Relaxed structures: Cmcm Gd3NbO7(100) on F-43m SiC(110)

1 cell of Gd3NbO7(100) on 6 of SiC(110), with [001] along [1-1-1]; the film is strained by +1.1% and +0.3% in the plane and +0.2% along its normal. The learned potential PET-MAD placed the film on the substrate, for up to three pairs of terminations. DFT then relaxed up to 6 Å on each side of the interface, with the rest of the substrate held and the rest of the film rigid, and the same atoms of each slab alone.

The interface (72 C, 30 Gd, 10 Nb, 70 O and 72 Si atoms), relaxed in r2SCAN+rVV10:
254
Lattice="6.1523 4.3503 0 -6.1523 8.7007 0 0 0 50.4" pbc="T T F"
C -0.002 1.129 6.699
C -3.079 5.479 6.699
C -0.002 5.479 6.699
C 3.074 5.479 6.699
C -3.079 9.83 6.699
C -0.002 9.83 6.699
Si 1.534 1.952 6.936
Si -1.542 6.303 6.936
Si 1.534 6.303 6.936
Si 4.61 6.303 6.936
Si -1.542 10.653 6.936
Si 1.534 10.653 6.936
Si -0.001 0.003 8.168
C -1.54 3.291 8.206
C 1.536 3.291 8.206
C 4.612 3.291 8.206
Si -3.077 4.353 8.168
Si -0.001 4.353 8.168
Si 3.075 4.353 8.168
C -4.616 7.641 8.206
C -1.54 7.641 8.206
C 1.536 7.641 8.206
Si -3.077 8.703 8.168
Si -0.001 8.703 8.168
C -0.002 1.084 9.75
C -3.078 5.435 9.75
C -0.002 5.435 9.75
C 3.075 5.435 9.75
C -3.078 9.785 9.75
C -0.002 9.785 9.75
Si 1.537 2.173 9.776
Si -1.539 6.523 9.776
Si 1.537 6.523 9.776
Si 4.613 6.523 9.776
Si -1.539 10.873 9.776
Si 1.537 10.873 9.776
Si -0.001 0.002 11.291
C -1.54 3.267 11.295
C 1.536 3.267 11.295
C 4.613 3.267 11.295
Si -3.077 4.353 11.291
Si -0.001 4.353 11.291
Si 3.075 4.353 11.291
C -4.616 7.617 11.295
C -1.54 7.617 11.295
C 1.536 7.617 11.295
Si -3.077 8.703 11.291
Si -0.001 8.703 11.291
C 0 1.088 12.829
Si -1.538 2.175 12.829
Si 1.538 2.175 12.829
C -3.076 5.438 12.829
C 0 5.438 12.829
C 3.076 5.438 12.829
Si -4.614 6.526 12.829
Si -1.538 6.525 12.829
Si 1.538 6.525 12.829
C -3.076 9.788 12.829
C 0 9.788 12.829
Si -1.538 10.876 12.829
Si 0 0 14.367
C -1.538 3.263 14.367
C 1.538 3.263 14.367
C 4.614 3.263 14.367
Si -3.076 4.35 14.367
Si 0 4.35 14.367
Si 3.076 4.35 14.367
C -4.614 7.613 14.367
C -1.538 7.613 14.367
C 1.538 7.613 14.367
Si -3.076 8.701 14.367
Si 0 8.701 14.367
C 0 1.088 15.906
Si -1.538 2.175 15.906
Si 1.538 2.175 15.906
C -3.076 5.438 15.906
C 0 5.438 15.906
C 3.076 5.438 15.906
Si -4.614 6.526 15.906
Si -1.538 6.525 15.906
Si 1.538 6.525 15.906
C -3.076 9.788 15.906
C 0 9.788 15.906
Si -1.538 10.876 15.906
Si 0 0 17.444
C -1.538 3.263 17.444
C 1.538 3.263 17.444
C 4.614 3.263 17.444
Si -3.076 4.35 17.444
Si 0 4.35 17.444
Si 3.076 4.35 17.444
C -4.614 7.613 17.444
C -1.538 7.613 17.444
C 1.538 7.613 17.444
Si -3.076 8.701 17.444
Si 0 8.701 17.444
C 0 1.085 18.994
Si -1.534 2.174 18.979
Si 1.538 2.175 18.987
C -3.074 5.44 18.978
C 3.079 5.437 18.989
C 0.003 5.45 18.96
Si -1.544 6.533 18.976
Si 1.541 6.536 18.989
C -3.076 9.797 18.986
C 0.001 9.782 19.005
Si -1.528 10.878 19.003
Si 1.536 10.875 18.978
C -1.53 3.263 20.501
C 1.545 3.258 20.53
Si 3.094 4.336 20.517
Si 0.008 4.352 20.461
C -4.621 7.605 20.507
C -1.551 7.612 20.506
C 1.547 7.615 20.522
Si -6.15 8.699 20.544
Si -3.081 8.696 20.506
Si 3.076 8.699 20.516
Si -0.007 8.691 20.564
C -1.525 11.944 20.566
C 0.017 5.535 21.962
Si 1.535 10.823 22.036
C -0.005 1.115 22.109
Si -1.525 2.205 22.071
Si 1.524 2.179 22.115
C -3.089 5.416 22.053
C 3.099 5.458 22.082
Si -1.579 6.517 22.058
Si 1.577 6.568 22.107
C -3.079 9.822 22.102
C -0.004 9.753 22.178
Si -1.517 10.864 22.172
Si 0.019 4.273 23.208
Si -3.055 8.445 23.328
Si 3.087 4.144 23.384
C -1.513 3.404 23.509
C -4.613 7.609 23.459
C 1.486 3.345 23.616
C -1.564 7.553 23.551
C 1.585 7.57 23.637
Si 3.049 8.671 23.609
Si 0.044 12.986 23.584
C 4.631 3.295 23.699
Si -0.009 8.439 23.653
O -3.09 5.327 25.01
O 0.343 0.538 25.109
O -0.044 8.952 25.308
Gd -0.614 2.489 25.482
Gd 1.085 10.871 25.494
O -0.668 6.01 26.573
O -2.216 3.442 26.656
O 0.951 3.112 26.901
Nb -2.424 5.31 26.896
Nb 0.453 7.646 26.857
O 4.572 5.274 27.142
O -0.197 11.6 27.09
Gd 3.687 3.129 27.193
O 1.715 9.045 27.244
O -3.293 9.813 27.272
Gd 0.676 0.73 27.447
O -3.409 6.891 27.52
O 1.516 6.449 27.954
O -0.504 8.351 28.257
Gd 0.515 4.419 28.571
Gd 3.697 6.644 28.597
O -1.897 4.711 28.772
Gd 0.695 10.482 28.777
Gd -2.633 8.678 28.957
O 2.704 3.988 29.214
O 0.017 2.158 29.342
O -1.498 10.803 29.339
O -4.977 8.294 29.384
Nb 3.673 3.115 30.711
O 2.933 7.262 30.672
O -1.779 7.458 30.702
O -3.621 10.112 30.747
Nb 0.588 0.936 30.766
O 4.862 4.657 30.815
O -0.021 5.239 30.765
O 1.398 9.601 30.755
Gd -2.397 5.198 30.913
Gd 0.613 7.397 30.981
O 0.038 2.13 32.183
O 2.722 4.033 32.178
O -4.993 8.365 32.188
O -1.526 10.817 32.187
Gd 3.774 6.199 32.468
Gd -2.575 8.643 32.471
Gd 0.501 4.292 32.716
Gd 0.697 10.552 32.72
O -1.914 4.011 33.007
O -3.037 6.48 33.005
O 1.549 6.462 33.005
O -0.355 8.382 33.007
Gd 0.599 0.902 34.451
Gd 3.678 3.072 34.454
O 1.298 3.216 34.454
Nb -2.477 5.243 34.454
O 4.438 5.274 34.455
O -0.533 5.744 34.457
Nb 0.599 7.419 34.454
O 1.733 9.094 34.453
O -3.24 9.572 34.454
O -0.1 11.628 34.456
O -1.917 4.015 35.909
O -3.038 6.48 35.904
O 1.55 6.466 35.908
O -0.354 8.384 35.9
Gd 0.501 4.292 36.192
Gd 0.697 10.549 36.189
Gd 3.773 6.201 36.441
Gd -2.576 8.642 36.437
O 0.039 2.13 36.725
O 2.721 4.032 36.728
O -4.99 8.361 36.728
O -1.527 10.812 36.726
Nb 0.599 0.893 38.175
Nb 3.675 3.069 38.175
O 4.81 4.743 38.174
O -0.164 5.221 38.175
Gd -2.477 5.252 38.172
O 2.976 7.278 38.177
Gd 0.602 7.423 38.175
O -1.778 7.567 38.175
O 1.362 9.624 38.176
O -3.609 10.095 38.178
O 0.078 2.116 39.649
O 2.612 3.96 39.599
O -5.104 8.304 39.573
O -1.47 10.91 39.65
Gd 3.708 6.057 39.893
Gd -2.408 8.709 39.988
Gd 0.494 4.308 40.124
O -0.172 8.402 40.129
Gd 0.709 10.513 40.156
O -1.968 3.902 40.444
O 1.533 6.43 40.388
O -3.037 6.497 40.504
Gd 0.529 0.709 41.49
O -3.502 9.801 41.474
O 4.479 5.098 41.646
O -0.587 5.734 41.643
Nb -2.551 5.101 41.719
Nb 0.553 7.445 41.802
Gd 3.394 3.122 41.876
O 1.705 9.086 41.97
O 0.275 11.591 42.082
O 1.097 3.457 42.203
O -0.882 8.377 42.633
O 1.215 6.597 43.372
O -2.041 4.758 43.495
Gd 0.14 4.786 43.488
Gd -0.32 10.239 43.564
O -2.03 11.213 43.801

The strained slab of Cmcm Gd3NbO7(100) alone (30 Gd, 10 Nb and 70 O atoms), relaxed in r2SCAN+rVV10:
110
Lattice="6.1523 4.3503 0 -6.1523 8.7007 0 0 0 32" pbc="T T F"
O -5.857 8.887 6.549
Gd 0.683 11.042 6.692
Gd -0.891 2.112 6.899
O 0.33 8.699 7.109
O -3.499 6.42 7.366
O -2.291 3.711 7.539
O 0.614 2.867 8.154
O -0.799 6.141 8.313
Nb -2.514 5.309 8.525
O 4.583 5.252 8.585
Nb 0.508 7.599 8.579
O -0.063 11.448 8.606
Gd 0.801 0.676 8.914
O -3.186 9.794 8.858
Gd 3.903 3.046 9.062
O 1.643 6.078 9.107
O 2.017 8.646 9.341
Gd 0.549 4.256 10.024
Gd 3.554 6.622 10.1
O -0.361 8.319 10.083
O -1.648 4.265 10.182
O -3.036 6.455 10.162
Gd 0.853 10.395 10.417
Gd -2.557 8.61 10.631
O 0.213 2.076 10.809
O 2.747 3.925 10.777
O -4.955 8.287 10.915
O -1.387 10.853 10.94
O 0.041 5.215 12.211
Gd -2.336 5.254 12.158
O 2.938 7.185 12.152
Nb 0.6 0.921 12.309
Nb 3.696 3.1 12.346
O -3.552 10.09 12.312
O 4.882 4.68 12.36
O -1.679 7.486 12.361
O 1.435 9.567 12.388
Gd 0.624 7.413 12.563
O 0.071 2.15 13.745
O 2.755 4.053 13.74
O -4.96 8.385 13.749
O -1.493 10.837 13.748
Gd 3.807 6.219 14.03
Gd -2.542 8.663 14.032
Gd 0.534 4.312 14.277
Gd 0.729 10.572 14.282
O -1.881 4.031 14.568
O -3.004 6.5 14.566
O 1.582 6.481 14.566
O -0.322 8.402 14.568
Gd 0.632 0.922 16.013
Gd 3.711 3.092 16.015
O 1.331 3.236 16.015
Nb -2.444 5.263 16.015
O 4.471 5.294 16.016
O -0.5 5.764 16.018
Nb 0.632 7.439 16.015
O 1.766 9.114 16.014
O -3.207 9.592 16.015
O -0.067 11.648 16.017
O -1.884 4.035 17.47
O -3.006 6.5 17.466
O 1.583 6.486 17.469
O -0.321 8.404 17.461
Gd 0.534 4.312 17.753
Gd 0.731 10.569 17.75
Gd 3.806 6.221 18.003
Gd -2.542 8.662 17.998
O 0.072 2.15 18.287
O 2.754 4.052 18.289
O -4.957 8.381 18.289
O -1.494 10.832 18.287
Nb 0.632 0.913 19.736
Nb 3.708 3.089 19.736
O 4.843 4.763 19.735
O -0.131 5.241 19.737
Gd -2.444 5.272 19.734
O 3.009 7.298 19.738
Gd 0.635 7.443 19.737
O -1.745 7.587 19.736
O 1.395 9.645 19.738
O -3.576 10.115 19.739
O -5.071 8.324 21.134
O 0.111 2.136 21.21
O 2.645 3.98 21.16
O -1.437 10.93 21.212
Gd 3.741 6.077 21.454
Gd -2.375 8.729 21.549
Gd 0.527 4.328 21.685
O -0.139 8.422 21.69
Gd 0.742 10.533 21.718
O 1.567 6.45 21.949
O -1.935 3.922 22.005
O -3.004 6.517 22.065
O -3.469 9.821 23.035
Gd 0.562 0.729 23.051
O 4.513 5.118 23.207
O -0.554 5.754 23.204
Nb -2.518 5.121 23.28
Gd 3.427 3.142 23.437
Nb 0.586 7.465 23.363
O 1.738 9.106 23.532
O 0.308 11.611 23.643
O 1.13 3.477 23.764
O -0.849 8.397 24.194
O 1.248 6.617 24.933
Gd 0.173 4.806 25.049
O -2.008 4.778 25.057
Gd -0.287 10.259 25.125
O -1.997 11.233 25.363

The interface (72 C, 30 Gd, 10 Nb, 70 O and 72 Si atoms), relaxed in r2SCAN+rVV10:
254
Lattice="6.1523 4.3503 0 -6.1523 8.7007 0 0 0 50.4" pbc="T T F"
C -0.002 1.129 6.995
C -3.079 5.479 6.995
C -0.002 5.479 6.995
C 3.074 5.479 6.995
C -3.079 9.83 6.995
C -0.002 9.83 6.995
Si 1.534 1.952 7.232
Si -1.542 6.303 7.232
Si 1.534 6.303 7.232
Si 4.61 6.303 7.232
Si -1.542 10.653 7.232
Si 1.534 10.653 7.232
Si -0.001 0.003 8.463
C -1.54 3.291 8.501
C 1.536 3.291 8.501
C 4.612 3.291 8.501
Si -3.077 4.353 8.463
Si -0.001 4.353 8.463
Si 3.075 4.353 8.463
C -4.616 7.641 8.501
C -1.54 7.641 8.501
C 1.536 7.641 8.501
Si -3.077 8.703 8.463
Si -0.001 8.703 8.463
C -0.002 1.084 10.046
C -3.078 5.435 10.046
C -0.002 5.435 10.046
C 3.075 5.435 10.046
C -3.078 9.785 10.046
C -0.002 9.785 10.046
Si 1.537 2.173 10.072
Si -1.539 6.523 10.072
Si 1.537 6.523 10.072
Si 4.613 6.523 10.072
Si -1.539 10.873 10.072
Si 1.537 10.873 10.072
Si -0.001 0.002 11.586
C -1.54 3.267 11.59
C 1.536 3.267 11.59
C 4.613 3.267 11.59
Si -3.077 4.353 11.586
Si -0.001 4.353 11.586
Si 3.075 4.353 11.586
C -4.616 7.617 11.59
C -1.54 7.617 11.59
C 1.536 7.617 11.59
Si -3.077 8.703 11.586
Si -0.001 8.703 11.586
C 0 1.088 13.125
Si -1.538 2.175 13.125
Si 1.538 2.175 13.125
C -3.076 5.438 13.125
C 0 5.438 13.125
C 3.076 5.438 13.125
Si -4.614 6.526 13.125
Si -1.538 6.525 13.125
Si 1.538 6.525 13.125
C -3.076 9.788 13.125
C 0 9.788 13.125
Si -1.538 10.876 13.125
Si 0 0 14.663
C -1.538 3.263 14.663
C 1.538 3.263 14.663
C 4.614 3.263 14.663
Si -3.076 4.35 14.663
Si 0 4.35 14.663
Si 3.076 4.35 14.663
C -4.614 7.613 14.663
C -1.538 7.613 14.663
C 1.538 7.613 14.663
Si -3.076 8.701 14.663
Si 0 8.701 14.663
C 0 1.088 16.201
Si -1.538 2.175 16.201
Si 1.538 2.175 16.201
C -3.076 5.438 16.201
C 0 5.438 16.201
C 3.076 5.438 16.201
Si -4.614 6.526 16.201
Si -1.538 6.525 16.201
Si 1.538 6.525 16.201
C -3.076 9.788 16.201
C 0 9.788 16.201
Si -1.538 10.876 16.201
Si 0 0 17.739
C -1.538 3.263 17.739
C 1.538 3.263 17.739
C 4.614 3.263 17.739
Si -3.076 4.35 17.739
Si 0 4.35 17.739
Si 3.076 4.35 17.739
C -4.614 7.613 17.739
C -1.538 7.613 17.739
C 1.538 7.613 17.739
Si -3.076 8.701 17.739
Si 0 8.701 17.739
C -0.001 1.105 19.268
Si -1.54 2.191 19.284
Si 1.541 2.191 19.295
C -3.079 5.442 19.265
C 0 5.429 19.288
C 3.083 5.438 19.287
Si -1.535 6.523 19.278
Si 1.53 6.52 19.271
C -3.076 9.798 19.284
C 0.003 9.783 19.297
Si -1.528 10.872 19.285
Si 1.539 10.873 19.267
Si 0.002 0.012 20.775
C -1.547 3.275 20.807
C 1.545 3.269 20.848
Si 3.092 4.338 20.813
C -4.624 7.618 20.792
C -1.536 7.603 20.812
C 1.54 7.589 20.785
Si -3.069 8.692 20.804
Si 0.005 8.673 20.846
Si 3.062 8.695 20.793
C -1.52 11.948 20.838
Si -0.005 4.36 20.86
C -0.012 1.188 22.325
C -3.098 5.467 22.297
Si 1.523 6.509 22.346
Si 1.516 10.845 22.323
Si 1.536 2.219 22.449
Si -1.533 2.286 22.413
C 0.002 5.427 22.414
C 3.113 5.457 22.412
Si -1.545 6.489 22.369
C -3.073 9.828 22.394
Si -1.487 10.824 22.407
C 0.012 9.735 22.456
Si -0.008 12.912 23.53
Si 3.092 4.024 23.583
Si -3.057 8.466 23.641
C 1.597 7.582 23.771
C -4.649 7.678 23.761
Si 3.022 8.727 23.78
C -1.558 3.373 23.908
C -1.591 7.547 23.856
Si -0.002 8.408 23.95
C -1.469 11.971 23.936
C 1.538 3.296 24.004
Si -0.002 4.409 24.088
O -3.402 5.144 25.259
O 0.155 5.461 25.439
Gd 3.053 6.395 25.362
O -0.072 8.804 25.591
Gd 0.821 10.915 25.814
O -4.424 8.466 26.697
O -1.799 3.244 26.833
Nb -0.163 7.018 26.822
O 3.475 4.856 26.871
O 1.787 7.397 26.951
Gd 2.909 2.74 27.06
O -0.918 11.423 27.12
Nb -3.028 4.682 27.171
O -1.952 6.246 27.211
Gd -0.278 0.592 27.403
O 0.839 2.452 27.462
O 1.655 10.15 27.86
O -0.84 8.269 28.112
O 0.373 5.904 28.418
Gd -3.22 7.88 28.481
Gd 2.705 6.105 28.74
Gd -0.304 3.722 28.78
O -2.69 4.034 28.973
Gd -0.403 10.344 28.981
O -2.795 10.094 29.111
O 2.39 3.905 29.318
O 4.909 5.751 29.326
O -5.404 8.219 29.287
O -2.608 6.976 30.616
Nb -0.213 0.411 30.739
O 0.925 2.045 30.726
Nb 2.817 2.608 30.677
O -0.839 4.706 30.739
O 0.522 9.213 30.658
O -1.348 11.778 30.707
Gd -0.229 6.896 30.754
O 2.048 6.863 30.778
Gd -3.282 4.751 30.964
O 2.269 3.795 32.148
O 4.958 5.692 32.153
O -5.396 8.163 32.158
O -2.711 10.062 32.157
Gd -0.124 3.526 32.438
Gd -0.311 10.326 32.441
Gd 2.765 5.976 32.686
Gd -3.202 7.878 32.69
O -2.317 3.808 32.977
O 0.371 5.711 32.975
O -0.806 8.146 32.977
O 1.881 10.04 32.974
Gd -0.224 0.403 34.421
O 0.527 2.591 34.425
Gd 2.856 2.574 34.424
Nb -3.291 4.75 34.423
O 3.513 4.865 34.424
O -2.173 6.414 34.423
Nb -0.216 6.925 34.424
O 1.74 7.435 34.427
O -3.951 8.988 34.426
O -0.966 11.262 34.424
O -2.32 3.813 35.879
O 0.365 5.711 35.878
O -0.807 8.146 35.869
O 1.882 10.042 35.874
Gd 2.765 5.976 36.162
Gd -3.2 7.876 36.159
Gd -0.125 3.527 36.411
Gd -0.311 10.326 36.407
O 2.271 3.796 36.698
O 4.957 5.69 36.695
O -5.393 8.159 36.698
O -2.706 10.061 36.696
Nb -0.215 0.4 38.145
O 0.904 2.064 38.144
Nb 2.86 2.575 38.145
O -0.875 4.637 38.147
Gd -3.3 4.753 38.142
O -2.549 6.941 38.146
Gd -0.22 6.924 38.145
O 2.111 6.912 38.145
O 0.437 9.216 38.145
O -1.336 11.785 38.148
O 2.401 3.829 39.605
O 4.907 5.599 39.608
O -5.341 8.249 39.608
O -2.838 10.024 39.608
Gd -0.183 3.622 39.951
Gd -0.254 10.234 39.951
Gd 2.71 6.056 40.086
Gd -3.145 7.798 40.088
O -2.381 3.789 40.305
O 0.393 5.748 40.315
O -0.83 8.109 40.317
O 1.942 10.063 40.308
Gd -0.214 0.401 41.45
Gd 2.858 2.579 41.453
O 0.662 2.422 41.581
O -1.099 11.434 41.582
O -2.124 6.359 41.755
O 1.691 7.494 41.755
Nb -3.29 4.752 41.903
Nb -0.216 6.93 41.906
O 3.46 4.98 42.108
O -3.906 8.87 42.107
O -2.399 3.691 43.193
O 0.48 5.737 43.204
O -0.923 8.117 43.201
O 1.967 10.157 43.198
Gd 2.543 6.282 43.411
Gd -2.984 7.569 43.409

The strained slab of Cmcm Gd3NbO7(100) alone (30 Gd, 10 Nb and 70 O atoms), relaxed in r2SCAN+rVV10:
110
Lattice="6.1523 4.3503 0 -6.1523 8.7007 0 0 0 32" pbc="T T F"
O 2.763 9.004 6.913
O 0.857 6.171 7.037
Gd 2.992 6.555 6.997
Gd 1.261 10.645 7.478
O -1.346 3.265 8.021
O 0.03 8.8 8.047
O -4.13 8.257 8.113
O 3.786 4.952 8.28
O -1.612 6.337 8.529
Nb -2.469 4.624 8.626
Nb 0.253 7.039 8.597
O -0.562 11.397 8.591
O 2.25 7.409 8.849
Gd 0.149 0.514 8.904
O 1.232 2.419 8.87
Gd 3.319 2.832 8.94
O -4.038 5.781 9.45
O 0.787 5.712 10.075
Gd -2.862 7.746 10.081
O -2.105 3.972 10.444
Gd 3.114 6.054 10.405
O -0.567 7.918 10.374
Gd -0.006 10.047 10.44
Gd 0.207 3.577 10.483
O -2.436 10.031 10.691
O -4.99 8.232 10.822
O -0.829 1.306 10.86
O 2.81 3.833 10.897
O -2.328 6.875 12.229
Gd 0.114 6.852 12.244
O 0.975 9.245 12.23
O -0.949 11.682 12.246
Nb 0.16 0.269 12.299
O 1.307 2.001 12.268
Nb 3.206 2.47 12.311
O -0.455 4.633 12.348
O 2.445 6.833 12.362
Gd -2.869 4.68 12.502
O -0.788 1.259 13.729
O 2.675 3.713 13.724
O -4.99 8.081 13.733
O -2.304 9.98 13.732
Gd 0.283 3.444 14.013
Gd 0.095 10.244 14.016
Gd 3.172 5.894 14.261
Gd -2.795 7.796 14.266
O -3.865 5.608 14.55
O 0.777 5.629 14.55
O -1.91 3.726 14.552
O -0.399 8.064 14.552
Gd 0.183 0.321 15.997
O 0.933 2.509 16
Gd 3.262 2.492 15.999
Nb -2.885 4.668 15.999
O 3.92 4.784 15.999
O -1.766 6.332 15.998
Nb 0.191 6.843 15.999
O 2.147 7.353 16.002
O -3.545 8.906 16.001
O -0.559 11.18 15.999
O -3.864 5.609 17.45
O -0.401 8.064 17.445
O -1.914 3.731 17.454
O 0.772 5.629 17.453
Gd 3.171 5.894 17.737
Gd -2.794 7.794 17.734
Gd 0.281 3.445 17.987
Gd 0.096 10.244 17.982
O -0.789 1.258 18.271
O 2.677 3.714 18.273
O -4.987 8.077 18.273
O -2.299 9.979 18.271
Nb 0.192 0.318 19.72
O 1.31 1.982 19.719
Nb 3.267 2.493 19.72
O -0.469 4.555 19.722
Gd -2.893 4.671 19.718
Gd 0.186 6.842 19.72
O 2.517 6.83 19.72
O -2.143 6.859 19.721
O 0.844 9.134 19.72
O -0.929 11.703 19.723
O 2.807 3.747 21.18
O 5.314 5.517 21.183
O -4.935 8.167 21.183
O -2.432 9.942 21.183
Gd 0.224 3.54 21.526
Gd 0.153 10.152 21.526
Gd 3.116 5.974 21.661
Gd -2.738 7.716 21.663
O -1.975 3.707 21.88
O -3.804 5.631 21.883
O 0.799 5.666 21.89
O -0.423 8.027 21.892
Gd 0.192 0.319 23.025
Gd 3.265 2.497 23.028
O 1.069 2.34 23.156
O -0.693 11.352 23.157
O -1.717 6.277 23.33
O 2.097 7.412 23.33
Nb -2.884 4.67 23.479
Nb 0.19 6.848 23.481
O 3.866 4.898 23.683
O -3.499 8.788 23.682
O -1.992 3.609 24.768
O -3.779 5.724 24.773
O 0.886 5.655 24.779
O -0.517 8.035 24.776
Gd 2.949 6.2 24.986
Gd -2.578 7.487 24.984
